Relaxed structures from a DFT study of CH3C(C)NH adsorbed on Rh(111)

They can include metastable forms and reference structures, such as a clean host or a free molecule. Learned potentials proposed many of the starting structures, and made any amorphous part.

A slab (C3H4NRh64), relaxed in rev-vdW-DF2 with the first 32 atoms held:
72
Lattice="10.7803 0 0 -5.3901 9.336 0 0 0 25" pbc="T T F"
Rh 0 1.556 6
Rh 2.695 1.556 6
Rh 5.39 1.556 6
Rh 8.085 1.556 6
Rh -1.347 3.89 6
Rh 1.347 3.89 6
Rh 4.043 3.89 6
Rh 6.738 3.89 6
Rh -2.695 6.224 6
Rh 0 6.224 6
Rh 2.695 6.224 6
Rh 5.39 6.224 6
Rh -4.043 8.558 6
Rh -1.348 8.558 6
Rh 1.348 8.558 6
Rh 4.043 8.558 6
Rh 1.347 0.778 8.2
Rh 4.043 0.778 8.2
Rh 6.738 0.778 8.2
Rh 9.433 0.778 8.2
Rh 0 3.112 8.2
Rh 2.695 3.112 8.2
Rh 5.39 3.112 8.2
Rh 8.085 3.112 8.2
Rh -1.347 5.446 8.2
Rh 1.347 5.446 8.2
Rh 4.043 5.446 8.2
Rh 6.738 5.446 8.2
Rh -2.695 7.78 8.2
Rh 0 7.78 8.2
Rh 2.695 7.78 8.2
Rh 5.39 7.78 8.2
Rh 10.774 0.001 10.342
Rh 9.417 2.333 10.344
Rh 6.724 6.994 10.345
Rh 2.688 0.008 10.366
Rh 5.387 0.004 10.372
Rh 8.095 0.002 10.378
Rh 1.346 2.328 10.372
Rh 4.009 2.318 10.415
Rh 6.723 2.33 10.364
Rh -0.003 4.667 10.364
Rh 2.69 4.673 10.369
Rh 5.374 4.666 10.365
Rh 8.073 4.667 10.362
Rh -1.355 7.007 10.364
Rh 1.349 7.008 10.368
Rh 4.045 7.019 10.384
Rh -0.031 1.647 12.525
Rh 5.384 1.553 12.543
Rh 8.04 1.588 12.527
Rh -1.363 3.909 12.531
Rh 1.338 3.928 12.533
Rh 4.029 3.897 12.536
Rh 6.728 3.896 12.53
Rh -2.697 6.214 12.534
Rh 0 6.234 12.528
Rh 5.389 6.188 12.532
Rh 2.702 6.252 12.541
Rh -3.976 8.502 12.521
Rh -1.323 8.547 12.534
Rh 1.372 8.562 12.545
Rh 2.695 1.56 12.745
Rh 4.055 8.578 12.712
C 0.168 0.094 13.733
N 2.029 1.211 14.654
C 0.904 0.563 14.906
H 2.545 1.544 15.474
C 0.392 0.318 16.287
H 10.17 0.761 16.39
H 5.673 8.571 16.453
H 1.056 0.738 17.054

A slab (C3H4NRh64), relaxed in rev-vdW-DF2 with the first 32 atoms held:
72
Lattice="10.7803 0 0 -5.3901 9.336 0 0 0 25" pbc="T T F"
Rh 0 1.556 6
Rh 2.695 1.556 6
Rh 5.39 1.556 6
Rh 8.085 1.556 6
Rh -1.347 3.89 6
Rh 1.347 3.89 6
Rh 4.043 3.89 6
Rh 6.738 3.89 6
Rh -2.695 6.224 6
Rh 0 6.224 6
Rh 2.695 6.224 6
Rh 5.39 6.224 6
Rh -4.043 8.558 6
Rh -1.348 8.558 6
Rh 1.348 8.558 6
Rh 4.043 8.558 6
Rh 1.347 0.778 8.2
Rh 4.043 0.778 8.2
Rh 6.738 0.778 8.2
Rh 9.433 0.778 8.2
Rh 0 3.112 8.2
Rh 2.695 3.112 8.2
Rh 5.39 3.112 8.2
Rh 8.085 3.112 8.2
Rh -1.347 5.446 8.2
Rh 1.347 5.446 8.2
Rh 4.043 5.446 8.2
Rh 6.738 5.446 8.2
Rh -2.695 7.78 8.2
Rh 0 7.78 8.2
Rh 2.695 7.78 8.2
Rh 5.39 7.78 8.2
Rh 10.775 0.005 10.344
Rh 9.417 2.33 10.343
Rh 2.695 0.009 10.366
Rh 5.388 0.001 10.368
Rh 8.092 0.003 10.373
Rh 1.346 2.325 10.375
Rh 4.013 2.317 10.409
Rh 6.726 2.33 10.361
Rh -0.003 4.664 10.363
Rh 2.69 4.671 10.369
Rh 5.374 4.667 10.362
Rh 8.073 4.666 10.361
Rh -1.354 7.004 10.364
Rh 1.35 7.005 10.367
Rh 4.046 7.019 10.386
Rh 6.73 7.006 10.365
Rh 5.39 1.552 12.538
Rh 8.039 1.588 12.524
Rh -0.027 1.655 12.544
Rh -1.366 3.907 12.535
Rh 1.336 3.919 12.538
Rh 4.026 3.892 12.534
Rh 6.725 3.894 12.528
Rh -2.692 6.202 12.533
Rh 0.003 6.227 12.527
Rh 2.698 6.244 12.541
Rh 5.386 6.183 12.532
Rh -3.988 8.493 12.54
Rh -1.312 8.541 12.526
Rh 1.368 8.559 12.542
Rh 2.7 1.564 12.719
Rh 4.037 8.566 12.688
C 0.086 0.112 13.732
N 2.178 0.897 14.575
C 1.152 0.031 14.72
H 2.914 0.797 15.283
H 5.71 7.676 15.741
C -4.337 8.472 15.92
H -3.363 8.016 16.155
H -4.67 9.058 16.793

A slab (C3H4NRh64), relaxed in rev-vdW-DF2 with the first 32 atoms held:
72
Lattice="10.7803 0 0 -5.3901 9.336 0 0 0 25" pbc="T T F"
Rh 0 1.556 6
Rh 2.695 1.556 6
Rh 5.39 1.556 6
Rh 8.085 1.556 6
Rh -1.347 3.89 6
Rh 1.347 3.89 6
Rh 4.043 3.89 6
Rh 6.738 3.89 6
Rh -2.695 6.224 6
Rh 0 6.224 6
Rh 2.695 6.224 6
Rh 5.39 6.224 6
Rh -4.043 8.558 6
Rh -1.348 8.558 6
Rh 1.348 8.558 6
Rh 4.043 8.558 6
Rh 1.347 0.778 8.2
Rh 4.043 0.778 8.2
Rh 6.738 0.778 8.2
Rh 9.433 0.778 8.2
Rh 0 3.112 8.2
Rh 2.695 3.112 8.2
Rh 5.39 3.112 8.2
Rh 8.085 3.112 8.2
Rh -1.347 5.446 8.2
Rh 1.347 5.446 8.2
Rh 4.043 5.446 8.2
Rh 6.738 5.446 8.2
Rh -2.695 7.78 8.2
Rh 0 7.78 8.2
Rh 2.695 7.78 8.2
Rh 5.39 7.78 8.2
Rh 2.698 4.684 10.341
Rh 8.073 4.684 10.337
Rh -0.005 0.015 10.383
Rh -1.347 2.333 10.368
Rh 1.338 2.33 10.365
Rh 4.036 2.337 10.363
Rh 6.736 2.335 10.363
Rh -0.003 4.666 10.351
Rh 5.386 4.679 10.362
Rh -4.042 7.013 10.367
Rh -1.334 6.988 10.396
Rh 1.322 6.987 10.4
Rh 4.034 7.012 10.367
Rh -2.698 9.33 10.37
Rh -0.006 9.328 10.364
Rh 2.688 9.331 10.369
Rh 2.733 1.523 12.536
Rh 8.034 1.528 12.539
Rh 5.384 1.554 12.527
Rh -1.433 3.87 12.54
Rh 1.419 3.859 12.534
Rh 4.045 3.893 12.525
Rh 6.722 3.891 12.525
Rh -2.723 6.224 12.525
Rh 2.707 6.221 12.526
Rh 5.384 6.235 12.53
Rh -1.354 8.55 12.54
Rh 1.34 8.548 12.535
Rh -4.059 8.586 12.543
Rh 4.043 8.585 12.536
Rh -0.008 6.203 12.732
Rh -0.002 1.589 12.755
C -0.012 3.329 13.796
N 0.001 5.514 14.657
C 0.007 4.223 14.944
H 0.016 6.151 15.459
C 0.039 3.698 16.343
H -0.836 3.054 16.515
H 0.933 3.069 16.477
H 0.049 4.506 17.086

A slab (C3H4NRh64), relaxed in rev-vdW-DF2 with the first 32 atoms held:
72
Lattice="10.7803 0 0 -5.3901 9.336 0 0 0 25" pbc="T T F"
Rh 0 1.556 6
Rh 2.695 1.556 6
Rh 5.39 1.556 6
Rh 8.085 1.556 6
Rh -1.347 3.89 6
Rh 1.347 3.89 6
Rh 4.043 3.89 6
Rh 6.738 3.89 6
Rh -2.695 6.224 6
Rh 0 6.224 6
Rh 2.695 6.224 6
Rh 5.39 6.224 6
Rh -4.043 8.558 6
Rh -1.348 8.558 6
Rh 1.348 8.558 6
Rh 4.043 8.558 6
Rh 1.347 0.778 8.2
Rh 4.043 0.778 8.2
Rh 6.738 0.778 8.2
Rh 9.433 0.778 8.2
Rh 0 3.112 8.2
Rh 2.695 3.112 8.2
Rh 5.39 3.112 8.2
Rh 8.085 3.112 8.2
Rh -1.347 5.446 8.2
Rh 1.347 5.446 8.2
Rh 4.043 5.446 8.2
Rh 6.738 5.446 8.2
Rh -2.695 7.78 8.2
Rh 0 7.78 8.2
Rh 2.695 7.78 8.2
Rh 5.39 7.78 8.2
Rh -4.039 7.018 10.341
Rh 1.335 7.018 10.337
Rh 2.686 0.011 10.367
Rh 5.391 0.011 10.367
Rh 1.34 2.33 10.369
Rh 4.038 2.349 10.383
Rh 6.735 2.328 10.37
Rh 9.427 2.326 10.364
Rh -0.002 4.669 10.363
Rh 2.695 4.667 10.368
Rh 5.381 4.664 10.365
Rh 8.079 4.671 10.363
Rh -1.352 7.013 10.362
Rh 4.039 7 10.351
Rh 2.709 9.322 10.396
Rh 5.365 9.321 10.4
Rh -0.007 1.546 12.535
Rh 8.079 1.548 12.54
Rh 2.696 1.583 12.536
Rh 5.374 1.584 12.543
Rh -1.353 3.888 12.527
Rh 1.296 3.862 12.539
Rh 6.776 3.857 12.536
Rh -2.692 6.227 12.525
Rh -0.016 6.225 12.525
Rh 2.61 6.204 12.54
Rh 5.462 6.192 12.533
Rh -4.03 8.556 12.526
Rh -1.354 8.569 12.53
Rh 1.32 8.557 12.525
Rh 4.035 8.537 12.732
Rh 4.041 3.923 12.755
C 4.03 5.662 13.796
N 4.049 7.848 14.658
C 4.058 6.556 14.944
H 4.071 8.484 15.46
C 4.102 6.031 16.342
H 3.223 5.394 16.524
H 4.992 5.395 16.466
H 4.126 6.839 17.085

A slab (C3H4NRh64), relaxed in rev-vdW-DF2 with the first 32 atoms held:
72
Lattice="10.7803 0 0 -5.3901 9.336 0 0 0 25" pbc="T T F"
Rh 0 1.556 6
Rh 2.695 1.556 6
Rh 5.39 1.556 6
Rh 8.085 1.556 6
Rh -1.347 3.89 6
Rh 1.347 3.89 6
Rh 4.043 3.89 6
Rh 6.738 3.89 6
Rh -2.695 6.224 6
Rh 0 6.224 6
Rh 2.695 6.224 6
Rh 5.39 6.224 6
Rh -4.043 8.558 6
Rh -1.348 8.558 6
Rh 1.348 8.558 6
Rh 4.043 8.558 6
Rh 1.347 0.778 8.2
Rh 4.043 0.778 8.2
Rh 6.738 0.778 8.2
Rh 9.433 0.778 8.2
Rh 0 3.112 8.2
Rh 2.695 3.112 8.2
Rh 5.39 3.112 8.2
Rh 8.085 3.112 8.2
Rh -1.347 5.446 8.2
Rh 1.347 5.446 8.2
Rh 4.043 5.446 8.2
Rh 6.738 5.446 8.2
Rh -2.695 7.78 8.2
Rh 0 7.78 8.2
Rh 2.695 7.78 8.2
Rh 5.39 7.78 8.2
Rh 0 0.006 10.366
Rh 2.692 0.008 10.357
Rh 5.38 0.005 10.367
Rh 8.082 0.002 10.368
Rh -1.331 2.325 10.386
Rh 1.339 2.329 10.365
Rh 4.026 2.321 10.402
Rh 6.734 2.331 10.368
Rh -2.696 4.673 10.359
Rh -0.003 4.671 10.364
Rh 2.693 4.667 10.36
Rh 5.386 4.67 10.361
Rh -4.046 7.016 10.378
Rh -1.356 7.014 10.366
Rh 1.341 7.009 10.36
Rh 4.04 7.007 10.362
Rh 5.412 1.578 12.536
Rh 8.091 1.563 12.535
Rh -1.361 3.908 12.529
Rh 4.052 3.917 12.537
Rh 6.736 3.894 12.528
Rh 1.335 3.957 12.52
Rh -2.704 6.197 12.524
Rh -0.002 6.232 12.534
Rh 2.694 6.235 12.53
Rh 5.378 6.219 12.532
Rh 4.005 8.548 12.531
Rh 1.345 8.567 12.541
Rh -0.041 1.579 12.633
Rh -4.102 8.522 12.582
Rh -1.28 8.517 12.623
Rh 2.685 1.668 12.68
C -2.614 9.264 13.757
N 1.204 1.473 14.245
C 1.622 0.139 14.565
H 1.079 2.125 15.028
C -4.204 8.797 15.819
H -3.814 7.772 15.851
H 5.479 8.766 15.884
H 1.571 0.008 16.699
